Relaxed point defects in Ga3PSe2 (R3m)

Each is one defect in a periodic cell, named by the atoms that it adds and removes. Nearby atoms may have rearranged, and its site needn't be the most stable one. Unless it was free, the lattice is the bulk crystal's, which may come from another functional.

One interstitial Ga atom (Ga25P8Se16, charge -1), loosely relaxed in r2SCAN+rVV10:
49
Lattice="1.8989 -9.8672 0 -9.4947 -3.2891 0 0 -4.3854 -11.1047" pbc="T T T"
P -7.568 -13.142 -10.764
P -3.817 -13.129 -10.685
P 0.02 -13.117 -10.726
P -5.725 -9.834 -10.692
P -3.82 -6.56 -10.673
P -5.75 -16.418 -10.606
P -1.898 -9.852 -10.6
P -0.04 -6.565 -10.572
Ga -7.541 -14.064 -8.635
Ga 0.52 -12.806 -8.465
Ga -3.766 -13.175 -8.389
Ga -5.859 -9.891 -8.386
Ga -3.805 -6.567 -8.366
Ga -1.915 -9.84 -8.292
Ga -7.627 -6.582 -8.27
Ga 0.036 -6.632 -8.258
Se -3.653 -4.305 -7.474
Se -7.606 -11.114 -7.364
Se -3.892 -10.951 -7.347
Se -5.669 -7.708 -7.277
Se -5.549 -14.266 -7.16
Se -1.947 -7.646 -7.219
Se 0.042 -4.457 -7.122
Se -0.156 -10.808 -6.994
Ga -1.955 -12.097 -5.557
Se -7.612 -13.171 -4.08
Se -5.672 -9.828 -4.089
Se -3.779 -6.517 -4.058
Se -7.61 -6.559 -3.983
Se 0.013 -6.551 -4.022
Se -1.932 -9.823 -3.878
Se -1.892 -3.284 -3.948
Se -3.873 -13.18 -3.842
Ga -7.545 -10.972 -2.95
Ga -5.654 -7.648 -2.886
Ga -3.884 -10.92 -2.773
Ga 0.045 -10.923 -2.796
Ga -1.894 -7.548 -2.812
Ga -7.74 -4.419 -2.765
Ga -3.788 -4.409 -2.78
Ga 0.046 -4.405 -2.788
Ga -7.592 -10.942 -0.539
Ga -5.692 -7.632 -0.458
Ga -3.852 -10.96 -0.356
Ga -1.901 -7.646 -0.383
Ga -7.67 -4.358 -0.351
Ga -3.791 -4.378 -0.356
Ga -1.9 -1.076 -0.366
Ga -0.011 -4.356 -0.349

One interstitial Ga atom (Ga25P8Se16, charge -3), loosely relaxed in r2SCAN+rVV10:
49
Lattice="1.8989 -9.8672 0 -9.4947 -3.2891 0 0 -4.3854 -11.1047" pbc="T T T"
P -7.594 -13.133 -10.796
P 0.06 -13.111 -10.834
P -5.718 -9.884 -10.765
P -5.688 -16.436 -10.685
P -3.769 -13.138 -10.671
P -1.911 -9.849 -10.654
P -0.046 -6.555 -10.644
P -3.791 -6.512 -10.58
Ga -0.424 -13.361 -8.58
Ga -7.609 -13.2 -8.501
Ga -5.79 -9.865 -8.453
Ga -3.077 -13.11 -8.397
Ga -1.904 -9.814 -8.329
Ga -7.593 -6.561 -8.333
Ga -0.019 -6.511 -8.309
Ga -3.208 -5.831 -8.313
Se -5.717 -14.17 -7.499
Se -7.62 -11.042 -7.378
Se 0.019 -10.983 -7.415
Se -3.852 -10.9 -7.352
Se -5.743 -7.774 -7.407
Se -0.06 -4.302 -7.344
Se -1.856 -7.655 -7.206
Se -4.73 -5.024 -6.568
Ga -1.911 -12.553 -5.893
Se -7.595 -13.165 -4.114
Se -5.641 -9.85 -4.126
Se -7.587 -6.577 -4.065
Se -1.881 -9.84 -4.028
Se -3.759 -6.578 -4
Se 0.047 -6.565 -4.043
Se -1.88 -3.326 -4.029
Se -3.827 -13.132 -3.858
Ga -7.508 -10.969 -2.94
Ga 0.027 -10.959 -2.89
Ga -5.669 -7.695 -2.902
Ga 0.05 -4.402 -2.858
Ga -3.788 -10.879 -2.805
Ga -1.868 -7.635 -2.847
Ga -7.693 -4.428 -2.841
Ga -3.767 -4.408 -2.772
Ga -7.53 -10.945 -0.517
Ga -5.657 -7.696 -0.477
Ga -1.934 -1.08 -0.462
Ga -3.774 -10.939 -0.385
Ga -1.894 -7.66 -0.444
Ga -7.646 -4.372 -0.416
Ga -0.032 -4.349 -0.421
Ga -3.801 -4.31 -0.338

One interstitial Ga atom (Ga25P8Se16, charge -2, atomic moments summing to 0.5 μB), loosely relaxed in r2SCAN+rVV10:
49
Lattice="1.8989 -9.8672 0 -9.4947 -3.2891 0 0 -4.3854 -11.1047" pbc="T T T"
P -7.552 -13.111 -10.83
P -5.683 -9.869 -10.753
P -5.672 -16.432 -10.695
P 0.087 -13.104 -10.732
P -1.896 -9.835 -10.67
P -0.024 -6.545 -10.658
P -3.746 -13.158 -10.598
P -3.766 -6.5 -10.612
Ga -7.686 -13.093 -8.56
Ga -0.19 -13.426 -8.412
Ga -5.767 -9.865 -8.447
Ga -1.927 -9.81 -8.358
Ga -7.569 -6.655 -8.371
Ga -3.225 -5.798 -8.39
Ga -3.887 -13.292 -8.269
Ga -0.031 -6.549 -8.329
Se -5.952 -14.27 -7.396
Se -7.602 -11.01 -7.361
Se 0.021 -10.897 -7.442
Se -5.719 -7.785 -7.388
Se -3.839 -10.984 -7.332
Se 0.02 -4.371 -7.275
Se -1.914 -7.643 -7.243
Se -4.782 -4.997 -6.694
Ga -1.741 -12.637 -6.073
Se -7.569 -13.146 -4.106
Se -5.642 -9.838 -4.116
Se -1.876 -9.825 -4.043
Se -7.542 -6.574 -4.024
Se 0.033 -6.566 -4.02
Se -3.732 -6.538 -4.008
Se -1.859 -3.293 -4.023
Se -3.803 -13.103 -3.925
Ga -7.508 -10.957 -2.928
Ga 0.04 -10.919 -2.896
Ga -5.609 -7.684 -2.901
Ga 0.061 -4.389 -2.864
Ga -3.777 -10.876 -2.833
Ga -1.865 -7.651 -2.824
Ga -7.643 -4.396 -2.849
Ga -3.769 -4.358 -2.795
Ga -7.534 -10.944 -0.504
Ga -5.596 -7.675 -0.467
Ga -1.904 -1.045 -0.465
Ga -3.759 -10.941 -0.4
Ga -1.859 -7.666 -0.38
Ga -7.615 -4.375 -0.423
Ga -3.781 -4.302 -0.362
Ga -0.011 -4.335 -0.434

One interstitial Ga atom (Ga25P8Se16, charge -4, atomic moments summing to 0.6 μB), loosely relaxed in r2SCAN+rVV10:
49
Lattice="1.8989 -9.8672 0 -9.4947 -3.2891 0 0 -4.3854 -11.1047" pbc="T T T"
P -7.586 -13.118 -10.834
P -5.715 -9.878 -10.81
P -5.69 -16.423 -10.698
P -3.824 -13.097 -10.737
P 0.027 -13.123 -10.659
P -1.91 -9.827 -10.662
P -3.808 -6.517 -10.588
P -0.042 -6.542 -10.636
Ga -7.556 -13.136 -8.542
Ga -5.706 -9.864 -8.498
Ga -0.456 -13.436 -8.368
Ga -3.186 -13.247 -8.425
Ga -7.548 -6.579 -8.352
Ga -1.862 -9.793 -8.332
Ga -0.001 -6.501 -8.301
Ga -3.346 -5.862 -8.256
Se -5.675 -14.168 -7.527
Se -5.65 -7.758 -7.46
Se -7.55 -10.986 -7.404
Se -3.799 -10.904 -7.364
Se 0.099 -10.851 -7.418
Se 0.024 -4.315 -7.309
Se -1.842 -7.635 -7.207
Se -4.76 -5.075 -6.385
Ga -1.788 -12.657 -6.066
Se -7.623 -13.16 -4.09
Se -5.689 -9.883 -4.112
Se -7.622 -6.539 -4.14
Se -1.889 -9.856 -4.032
Se -3.722 -6.632 -3.971
Se 0.024 -6.558 -4.026
Se -1.895 -3.311 -4.022
Se -3.852 -13.128 -3.887
Ga -5.723 -7.687 -2.975
Ga -7.563 -10.978 -2.897
Ga -0.001 -10.954 -2.856
Ga -7.692 -4.419 -2.851
Ga 0.049 -4.373 -2.876
Ga -3.802 -10.895 -2.815
Ga -1.855 -7.687 -2.789
Ga -3.8 -4.416 -2.811
Ga -5.681 -7.67 -0.579
Ga -7.593 -10.967 -0.463
Ga -3.775 -10.912 -0.404
Ga -1.875 -7.665 -0.389
Ga -7.651 -4.365 -0.426
Ga -3.802 -4.302 -0.387
Ga -0.03 -4.331 -0.434
Ga -1.946 -1.052 -0.412

One interstitial P atom (Ga24P9Se16, charge +1), loosely relaxed in r2SCAN+rVV10:
49
Lattice="1.8989 -9.8672 0 -9.4947 -3.2891 0 0 -4.3854 -11.1047" pbc="T T T"
P -7.536 -13.182 -10.651
P 0.105 -6.538 -10.724
P 0.038 -13.171 -10.642
P -3.743 -13.126 -10.6
P -1.793 -9.863 -10.603
P -3.721 -6.574 -10.633
P -5.536 -9.908 -10.534
P -5.638 -16.366 -10.419
Ga 0.053 -6.562 -8.403
Ga -7.558 -13.167 -8.34
Ga 0.032 -13.197 -8.346
Ga -3.739 -13.134 -8.294
Ga -1.835 -9.877 -8.306
Ga -3.738 -6.586 -8.324
Ga -5.603 -9.885 -8.237
Ga -7.557 -6.538 -8.14
Se -7.566 -10.958 -7.265
Se 0.056 -11.018 -7.252
Se -5.608 -7.683 -7.167
Se -1.81 -7.668 -7.245
Se -3.758 -4.403 -7.2
Se 0.013 -4.425 -7.201
Se -5.652 -14.177 -7.133
Se -3.704 -10.972 -7.14
Se 1.449 -9.718 -4.404
Se -7.626 -6.796 -4.192
Se -5.696 -9.834 -3.981
Se -1.972 -9.804 -4.017
Se -3.769 -6.556 -3.994
Se 0.017 -6.603 -3.962
Se -1.9 -3.295 -4.008
Se -3.66 -13.136 -3.816
Ga -8.193 -4.575 -3.724
Ga -0.113 -10.949 -2.888
Ga -7.494 -11.092 -2.83
Ga -3.795 -10.816 -2.752
Ga -1.864 -7.661 -2.82
Ga -5.65 -7.621 -2.819
Ga -0.017 -4.45 -2.841
Ga -3.651 -4.455 -2.741
P -5.327 -13.14 -2.185
Ga -7.536 -11.019 -0.366
Ga -5.652 -7.677 -0.368
Ga -1.849 -7.66 -0.38
Ga 0.085 -4.378 -0.401
Ga -1.838 -1.078 -0.439
Ga -3.753 -10.948 -0.297
Ga -3.684 -4.392 -0.322
Ga -7.37 -4.318 -0.086

One interstitial P atom (Ga24P9Se16, charge +3), loosely relaxed in r2SCAN+rVV10:
49
Lattice="1.8989 -9.8672 0 -9.4947 -3.2891 0 0 -4.3854 -11.1047" pbc="T T T"
P -7.607 -13.165 -10.673
P -3.826 -13.163 -10.679
P 0.016 -13.149 -10.656
P -1.918 -9.891 -10.732
P 0.005 -6.579 -10.667
P -5.711 -16.441 -10.644
P -5.699 -9.884 -10.627
P -3.809 -6.556 -10.627
Ga -3.823 -13.195 -8.376
Ga 0.026 -13.189 -8.357
Ga -7.544 -13.13 -8.365
Ga -1.902 -9.898 -8.415
Ga -5.758 -9.854 -8.316
Ga -3.814 -6.658 -8.319
Ga -7.618 -6.605 -8.334
Ga 0.001 -6.594 -8.35
Se -3.793 -10.993 -7.286
Se -0.01 -10.986 -7.272
Se -1.892 -7.73 -7.274
Se -5.702 -14.277 -7.243
Se -7.611 -10.989 -7.214
Se -5.715 -7.692 -7.202
Se -3.799 -4.387 -7.247
Se -0.008 -4.421 -7.22
P -1.854 -12.059 -5.336
Se -7.588 -13.133 -4.05
Se -3.707 -13.06 -4.094
Se -1.893 -9.956 -4.055
Se -5.686 -9.822 -4.067
Se 0.034 -6.56 -4.095
Se -7.564 -6.55 -4.105
Se -3.782 -6.523 -4.023
Se -1.974 -3.203 -4.004
Ga -7.541 -10.943 -2.869
Ga -5.672 -7.66 -2.865
Ga 0.209 -4.47 -2.854
Ga -3.871 -10.9 -2.801
Ga 0.061 -10.876 -2.764
Ga -1.86 -7.467 -2.845
Ga -7.758 -4.488 -2.814
Ga -3.829 -4.388 -2.766
Ga -7.589 -10.964 -0.426
Ga -3.816 -10.974 -0.37
Ga -5.716 -7.668 -0.417
Ga -1.903 -7.744 -0.384
Ga -0.015 -4.376 -0.384
Ga -7.569 -4.367 -0.35
Ga -3.829 -4.364 -0.33
Ga -1.902 -1.088 -0.338

One interstitial P atom (Ga24P9Se16, charge -1), loosely relaxed in r2SCAN+rVV10:
49
Lattice="1.8989 -9.8672 0 -9.4947 -3.2891 0 0 -4.3854 -11.1047" pbc="T T T"
P -3.843 -13.065 -10.841
P -5.713 -9.842 -10.773
P -5.694 -16.397 -10.713
P -7.622 -13.147 -10.664
P 0.105 -13.121 -10.71
P -1.895 -9.838 -10.745
P -3.802 -6.586 -10.699
P 0.004 -6.541 -10.695
Ga -3.845 -13.022 -8.551
Ga -5.725 -9.822 -8.473
Ga -7.593 -13.138 -8.363
Ga 0.109 -13.051 -8.428
Ga -1.867 -9.831 -8.443
Ga -0.003 -6.552 -8.392
Ga -7.582 -6.545 -8.402
Ga -3.788 -6.481 -8.361
P -1.89 -14.059 -7.98
Se -3.809 -10.892 -7.363
Se -5.702 -7.69 -7.354
Se -5.653 -14.201 -7.326
Se -7.575 -10.935 -7.314
Se 0.017 -10.914 -7.262
Se -1.882 -7.675 -7.326
Se 0.024 -4.36 -7.27
Se -3.951 -5.173 -6.001
Se -7.617 -13.109 -4.065
Se -5.687 -9.828 -4.111
Se -7.618 -6.496 -4.134
Se 0.003 -6.514 -4.078
Se -3.821 -13.066 -4
Se -1.877 -9.849 -4.037
Se -1.887 -3.231 -4.027
Se -3.788 -6.697 -3.627
Ga -7.569 -10.903 -2.953
Ga -3.802 -10.893 -2.858
Ga 0.019 -10.932 -2.856
Ga -5.886 -7.715 -2.879
Ga -7.613 -4.327 -2.906
Ga -3.794 -4.327 -2.882
Ga 0.026 -4.321 -2.904
Ga -1.741 -7.73 -2.804
Ga -7.562 -10.909 -0.52
Ga -5.808 -7.643 -0.499
Ga -7.612 -4.335 -0.469
Ga -3.803 -4.35 -0.48
Ga 0.015 -4.347 -0.454
Ga -3.776 -10.924 -0.433
Ga -1.822 -7.668 -0.403
Ga -1.913 -1.074 -0.421

One interstitial P atom (Ga24P9Se16, charge -3), loosely relaxed in r2SCAN+rVV10:
49
Lattice="1.8989 -9.8672 0 -9.4947 -3.2891 0 0 -4.3854 -11.1047" pbc="T T T"
P -5.67 -16.425 -10.675
P -7.614 -13.165 -10.658
P -3.827 -13.128 -10.711
P -5.737 -9.888 -10.69
P -0.025 -6.58 -10.655
P 0.02 -13.081 -10.58
P -1.939 -9.872 -10.65
P -3.837 -6.535 -10.599
Ga -3.101 -13.01 -8.491
Ga -7.676 -13.298 -8.365
Ga -5.823 -10.042 -8.39
Ga -0.679 -12.901 -8.345
Ga -2.025 -9.793 -8.324
Ga -7.616 -6.597 -8.343
Ga -4.103 -6.506 -8.266
Ga -0.074 -6.549 -8.332
Se 0.045 -4.4 -7.4
Se -7.7 -11.099 -7.308
Se -3.883 -10.978 -7.277
Se -5.84 -7.95 -7.298
Se -2.049 -7.602 -7.332
Se -5.941 -14.365 -7.218
Se -0.13 -10.808 -7.205
P -4.962 -4.857 -6.908
Se -2.773 -4.498 -6.428
Se -7.613 -13.095 -3.978
Se -3.79 -13.104 -4.013
Se -5.693 -9.832 -4.046
Se -1.88 -9.808 -4.003
Se -7.61 -6.534 -4.041
Se -3.804 -6.537 -3.953
Se 0.015 -6.509 -4.039
Se -1.852 -3.143 -3.763
Ga -3.784 -10.909 -2.853
Ga -5.737 -7.653 -2.86
Ga -7.592 -4.349 -2.854
Ga -7.583 -10.899 -2.842
Ga -1.878 -7.609 -2.848
Ga 0.057 -4.356 -2.789
Ga -3.807 -4.328 -2.793
Ga 0.003 -10.808 -2.699
Ga -7.589 -10.964 -0.408
Ga -3.795 -10.926 -0.432
Ga -5.738 -7.683 -0.443
Ga -1.889 -7.688 -0.431
Ga -7.625 -4.368 -0.408
Ga -0.019 -4.397 -0.37
Ga -3.827 -4.348 -0.358
Ga -1.929 -1.01 -0.28

One interstitial P atom (Ga24P9Se16, charge +2, atomic moments summing to 0.6 μB), loosely relaxed in r2SCAN+rVV10:
49
Lattice="1.8989 -9.8672 0 -9.4947 -3.2891 0 0 -4.3854 -11.1047" pbc="T T T"
P -7.587 -13.14 -10.759
P -3.822 -13.166 -10.68
P 0.019 -13.148 -10.659
P -1.918 -9.891 -10.722
P -5.723 -16.465 -10.64
P -5.72 -9.871 -10.643
P -3.817 -6.571 -10.629
P -0.011 -6.589 -10.612
Ga -7.52 -13.121 -8.464
Ga -3.785 -13.19 -8.378
Ga 0.038 -13.186 -8.363
Ga -1.88 -9.89 -8.411
Ga -5.722 -9.855 -8.34
Ga -7.608 -6.597 -8.338
Ga -3.803 -6.637 -8.326
Ga -0.002 -6.626 -8.309
Se 0.09 -10.941 -7.374
Se -5.69 -14.248 -7.285
Se -3.77 -10.991 -7.283
Se -3.774 -4.398 -7.257
Se -7.567 -11.003 -7.241
Se -5.704 -7.691 -7.218
Se -1.91 -7.74 -7.239
Se 0.002 -4.423 -7.225
P -1.695 -11.9 -5.28
Se -7.579 -6.553 -4.08
Se 0.022 -6.552 -4.085
Se -3.78 -6.525 -4.07
Se -7.625 -13.155 -4.04
Se -3.905 -13.186 -3.96
Se -1.921 -9.981 -3.96
Se -5.698 -9.846 -4.047
Se -2.011 -3.202 -3.956
Ga -7.565 -10.969 -2.873
Ga -5.66 -7.654 -2.89
Ga 0.184 -4.431 -2.868
Ga -3.932 -11.003 -2.78
Ga -1.877 -7.418 -2.838
Ga -7.685 -4.433 -2.813
Ga -3.915 -4.4 -2.781
Ga 0.099 -10.883 -2.713
Ga -5.686 -7.645 -0.455
Ga -7.583 -10.968 -0.433
Ga -3.83 -10.982 -0.36
Ga -1.903 -7.737 -0.385
Ga -7.626 -4.396 -0.38
Ga -3.831 -4.376 -0.355
Ga -0.036 -4.358 -0.401
Ga -1.903 -1.096 -0.303

One interstitial P atom (Ga24P9Se16, charge -2, atomic moments summing to 0.5 μB), loosely relaxed in r2SCAN+rVV10:
49
Lattice="1.8989 -9.8672 0 -9.4947 -3.2891 0 0 -4.3854 -11.1047" pbc="T T T"
P -5.682 -16.42 -10.717
P -7.647 -13.157 -10.668
P -3.804 -13.132 -10.673
P -5.749 -9.9 -10.688
P -1.942 -9.859 -10.655
P -0.039 -6.556 -10.655
P -0.05 -13.095 -10.579
P -3.851 -6.555 -10.617
Ga -7.711 -13.25 -8.379
Ga -3.307 -13.147 -8.377
Ga -5.819 -10.059 -8.393
Ga -7.569 -6.549 -8.404
Ga -0.451 -13.04 -8.267
Ga -1.987 -9.804 -8.337
Ga -4.08 -6.586 -8.297
Ga -0.074 -6.503 -8.34
Se -5.8 -14.23 -7.382
Se 0.041 -4.285 -7.443
Se -7.723 -11.064 -7.287
Se -3.844 -10.979 -7.275
Se -5.86 -7.956 -7.306
Se -2.02 -7.613 -7.327
Se -0.108 -10.865 -7.196
P -4.843 -4.97 -6.828
Se -2.701 -4.551 -6.353
Se -7.617 -13.093 -3.989
Se -3.799 -13.085 -4.008
Se -5.72 -9.829 -4.03
Se -1.89 -9.785 -4.019
Se -7.603 -6.532 -4.026
Se -3.821 -6.529 -3.952
Se -0.014 -6.489 -4.034
Se -1.875 -3.118 -3.747
Ga -3.788 -10.886 -2.867
Ga -1.891 -7.603 -2.855
Ga -7.596 -4.342 -2.858
Ga -7.619 -10.903 -2.842
Ga -5.73 -7.659 -2.843
Ga -3.828 -4.317 -2.79
Ga 0.039 -4.332 -2.795
Ga -0.007 -10.78 -2.713
Ga -7.634 -10.965 -0.393
Ga -3.796 -10.917 -0.445
Ga -5.733 -7.704 -0.414
Ga -1.92 -7.662 -0.433
Ga -7.63 -4.372 -0.418
Ga -3.843 -4.365 -0.362
Ga -0.036 -4.372 -0.382
Ga -1.951 -1.019 -0.296

One interstitial Se atom (Ga24P8Se17, charge +2), loosely relaxed in r2SCAN+rVV10:
49
Lattice="1.8989 -9.8672 0 -9.4947 -3.2891 0 0 -4.3854 -11.1047" pbc="T T T"
Ga -7.44 -8.779 -10.949
P 0.035 -6.577 -10.657
P -7.543 -13.183 -10.645
P 0.027 -13.163 -10.632
P -3.759 -13.141 -10.606
P -1.821 -9.87 -10.613
P -3.719 -6.57 -10.623
P -5.526 -9.922 -10.504
P -5.65 -16.37 -10.443
Ga -7.59 -13.167 -8.334
Ga 0.025 -13.195 -8.332
Ga -3.729 -13.145 -8.298
Ga -1.857 -9.883 -8.308
Ga -3.748 -6.59 -8.309
Ga 0.012 -6.589 -8.333
Ga -5.601 -9.909 -8.202
Ga -7.575 -6.581 -8.143
Se -7.573 -10.972 -7.243
Se 0.035 -11.014 -7.244
Se -5.621 -7.695 -7.165
Se -1.85 -7.695 -7.206
Se -3.765 -4.407 -7.186
Se -0.003 -4.429 -7.18
Se -5.666 -14.206 -7.148
Se -3.708 -11.003 -7.121
Se 1.505 -9.668 -4.397
Se -7.596 -6.799 -4.199
Ga -8.008 -4.498 -4.145
Se -5.68 -9.821 -3.973
Se -1.909 -9.786 -4.035
Se -3.749 -6.559 -4.009
Se 0.013 -6.55 -3.981
Se -1.895 -3.268 -4.025
Se -3.663 -13.137 -3.905
Ga -0.041 -10.938 -2.887
Ga -7.554 -10.983 -2.843
Ga -3.74 -10.747 -2.771
Ga -5.623 -7.601 -2.814
Ga -1.844 -7.645 -2.818
Ga -3.627 -4.468 -2.763
Ga -0.015 -4.388 -2.836
Se -7.214 -3.408 -2.141
Ga -7.561 -11.011 -0.37
Ga -5.663 -7.68 -0.364
Ga -1.863 -7.668 -0.377
Ga 0.069 -4.395 -0.39
Ga -1.847 -1.06 -0.432
Ga -3.734 -10.961 -0.306
Ga -3.706 -4.371 -0.33

One interstitial Se atom (Ga24P8Se17, charge +4), relaxed in r2SCAN+rVV10:
49
Lattice="1.8989 -9.8672 0 -9.4947 -3.2891 0 0 -4.3854 -11.1047" pbc="T T T"
Ga -7.547 -8.652 -11.017
Ga -3.823 -8.734 -10.936
P -1.86 -9.866 -10.651
P 0 -6.557 -10.688
P -7.613 -13.135 -10.617
P -3.789 -13.132 -10.582
P -0.033 -13.145 -10.631
P -5.716 -16.309 -10.51
P -3.809 -6.493 -10.533
P -5.694 -9.956 -10.396
Ga -0.007 -6.576 -8.354
Ga -7.639 -13.113 -8.308
Ga -3.885 -13.119 -8.276
Ga 0.051 -13.115 -8.327
Ga -1.886 -9.875 -8.31
Ga -3.807 -6.617 -8.213
Ga -7.611 -6.534 -8.205
Ga -5.742 -9.868 -8.038
Se -0.008 -10.958 -7.208
Se -1.873 -7.685 -7.216
Se -3.801 -4.362 -7.199
Se -0.018 -4.41 -7.223
Se -5.75 -14.202 -7.15
Se -7.676 -10.965 -7.133
Se -3.776 -10.978 -7.122
Se -5.715 -7.638 -7.102
Ga -3.638 -4.436 -4.563
Se -7.582 -6.8 -4.177
Se -3.754 -6.745 -4.164
Se -1.692 -3.164 -4.167
Se -3.797 -12.976 -4.129
Se -7.696 -13.09 -3.955
Se -5.686 -9.802 -3.977
Se -1.893 -9.806 -4.033
Se 0.045 -6.6 -4.013
Ga -7.686 -4.536 -3.667
Ga -0.013 -4.464 -2.85
Ga -0.109 -10.962 -2.799
Ga -7.527 -10.881 -2.768
Ga -3.771 -10.683 -2.758
Ga -5.67 -7.576 -2.796
Ga -1.81 -7.638 -2.826
Se -5.796 -4.303 -1.857
Ga -1.924 -7.673 -0.39
Ga 0.031 -4.36 -0.418
Ga -1.914 -1.07 -0.372
Ga -7.639 -10.939 -0.345
Ga -3.807 -10.934 -0.324
Ga -5.696 -7.708 -0.345

One interstitial Se atom (Ga24P8Se17, charge -2), loosely relaxed in r2SCAN+rVV10:
49
Lattice="1.8989 -9.8672 0 -9.4947 -3.2891 0 0 -4.3854 -11.1047" pbc="T T T"
Ga -2.047 -5.468 -11.065
P -0.013 -6.613 -10.769
P -5.733 -16.484 -10.655
P -3.836 -13.186 -10.668
P -5.73 -9.876 -10.657
P -7.648 -13.217 -10.649
P -1.934 -9.897 -10.641
P -0.079 -13.097 -10.441
P -3.954 -6.622 -10.44
Ga -3.841 -13.219 -8.378
Ga -7.644 -6.664 -8.354
Ga -0.028 -6.633 -8.436
Ga -7.667 -13.218 -8.338
Ga -5.767 -9.911 -8.348
Ga -1.954 -9.898 -8.328
Ga -0.075 -13.13 -8.163
Ga -3.937 -6.641 -8.168
Se -5.737 -14.329 -7.267
Se -3.869 -11.033 -7.259
Se -7.646 -11.032 -7.225
Se -1.945 -7.696 -7.233
Se -0.039 -4.447 -7.222
Se -0.062 -10.929 -7.103
Se -5.822 -7.777 -7.107
Se -3.896 -4.413 -7.134
Se -2.5 -9.51 -4.519
Se -7.331 -13.091 -4.249
Se -1.798 -3.555 -4.206
Se -3.661 -13.054 -4.041
Se -0.027 -6.754 -4.032
Se -7.559 -6.607 -4.006
Se -5.879 -9.859 -3.903
Se -3.902 -6.427 -3.894
Ga -3.767 -10.845 -2.956
Ga -7.474 -4.337 -2.952
Ga -1.996 -7.762 -2.948
Ga 0.034 -4.536 -2.929
Ga -7.685 -11.134 -2.842
Ga -5.705 -7.676 -2.818
Ga -3.699 -4.207 -2.824
Ga -0.707 -1.76 -2.632
Se -0.885 -10.529 -2.134
Ga -3.837 -10.977 -0.482
Ga -1.939 -7.718 -0.468
Ga -0.039 -4.451 -0.477
Ga -7.604 -4.385 -0.507
Ga -7.675 -11.062 -0.383
Ga -5.746 -7.7 -0.385
Ga -3.805 -4.346 -0.373

One interstitial Se atom (Ga24P8Se17, charge -4), loosely relaxed in r2SCAN+rVV10:
49
Lattice="1.8989 -9.8672 0 -9.4947 -3.2891 0 0 -4.3854 -11.1047" pbc="T T T"
P -3.855 -13.221 -11.056
P -5.687 -16.413 -10.82
P 0.067 -6.566 -10.764
P -7.632 -13.163 -10.662
P -1.905 -9.926 -10.663
P -3.793 -6.62 -10.679
P -5.639 -9.875 -10.595
P -0.062 -13.204 -10.469
Ga -3.654 -13.991 -8.887
Ga -7.661 -6.451 -8.508
Ga -7.572 -13.046 -8.362
Ga 0.062 -6.497 -8.45
Ga -4.149 -6.062 -8.37
Ga -1.932 -9.95 -8.268
Ga -5.561 -9.699 -8.248
Ga -0.315 -13.169 -8.063
Se -2.563 -12.267 -7.768
Se -1.767 -7.662 -7.614
Se -5.672 -14.15 -7.436
Se 0.088 -4.316 -7.423
Se -7.517 -10.856 -7.332
Se -5.874 -7.462 -7.347
Se 0.197 -10.843 -7.176
Se -3.893 -9.793 -6.628
Se -2.981 -5.042 -6.534
Se -3.757 -13.28 -4.216
Se -1.816 -9.905 -4.068
Se -7.646 -6.568 -4.103
Se -0.002 -6.57 -4.104
Se -7.568 -13.154 -3.954
Se -5.788 -9.91 -3.912
Se -3.798 -6.705 -3.939
Se -1.883 -3.27 -3.949
Ga -3.754 -11.098 -3.049
Ga -5.794 -7.661 -2.853
Ga -3.811 -4.451 -2.875
Ga -7.499 -4.402 -2.89
Ga 0.022 -4.416 -2.857
Ga -7.704 -10.967 -2.785
Ga 0.023 -10.954 -2.78
Ga -1.818 -7.735 -2.849
Ga -3.725 -11.07 -0.659
Ga -5.789 -7.644 -0.451
Ga -7.718 -11.007 -0.354
Ga -1.849 -7.719 -0.426
Ga -7.508 -4.395 -0.448
Ga -3.762 -4.412 -0.433
Ga -0.035 -4.412 -0.416
Ga -1.909 -1.086 -0.356

One interstitial Se atom (Ga24P8Se17, charge +3, atomic moments summing to 0.7 μB), relaxed in r2SCAN+rVV10:
49
Lattice="1.8989 -9.8672 0 -9.4947 -3.2891 0 0 -4.3854 -11.1047" pbc="T T T"
Ga -7.487 -8.724 -10.99
Ga -3.941 -8.783 -10.945
P -1.903 -9.854 -10.712
P 0.01 -6.566 -10.66
P -7.642 -13.154 -10.625
P -3.799 -13.158 -10.615
P -0.04 -13.165 -10.644
P -3.826 -6.53 -10.553
P -5.705 -16.354 -10.517
P -5.723 -10.022 -10.173
Ga -1.877 -9.849 -8.383
Ga -7.639 -13.115 -8.317
Ga -3.843 -13.135 -8.306
Ga 0.038 -13.143 -8.342
Ga 0.002 -6.578 -8.33
Ga -3.813 -6.629 -8.233
Ga -7.599 -6.545 -8.218
Ga -5.734 -9.907 -7.869
Se -0.022 -10.967 -7.254
Se -5.736 -14.202 -7.192
Se -1.879 -7.695 -7.223
Se -3.79 -4.389 -7.209
Se -0.012 -4.402 -7.217
Se -7.712 -11.004 -7.055
Se -3.688 -10.979 -7.147
Se -5.709 -7.624 -7.062
Se -3.841 -12.811 -4.504
Ga -3.752 -4.335 -4.441
Se -7.573 -6.721 -4.176
Se -1.721 -3.153 -4.18
Se -3.764 -6.672 -4.125
Se -1.862 -9.8 -4.025
Se 0.048 -6.572 -4.002
Se -7.633 -13.09 -3.929
Se -5.678 -9.765 -3.944
Ga -7.508 -4.421 -3.643
Ga 0.004 -4.404 -2.877
Ga -0.062 -10.952 -2.806
Ga -7.522 -10.875 -2.771
Ga -3.752 -10.814 -2.828
Ga -1.814 -7.631 -2.832
Ga -5.685 -7.515 -2.763
Se -5.877 -4.379 -1.77
Ga -3.815 -10.965 -0.375
Ga -1.93 -7.683 -0.398
Ga 0.011 -4.351 -0.438
Ga -1.911 -1.105 -0.373
Ga -7.627 -10.969 -0.345
Ga -5.718 -7.686 -0.304
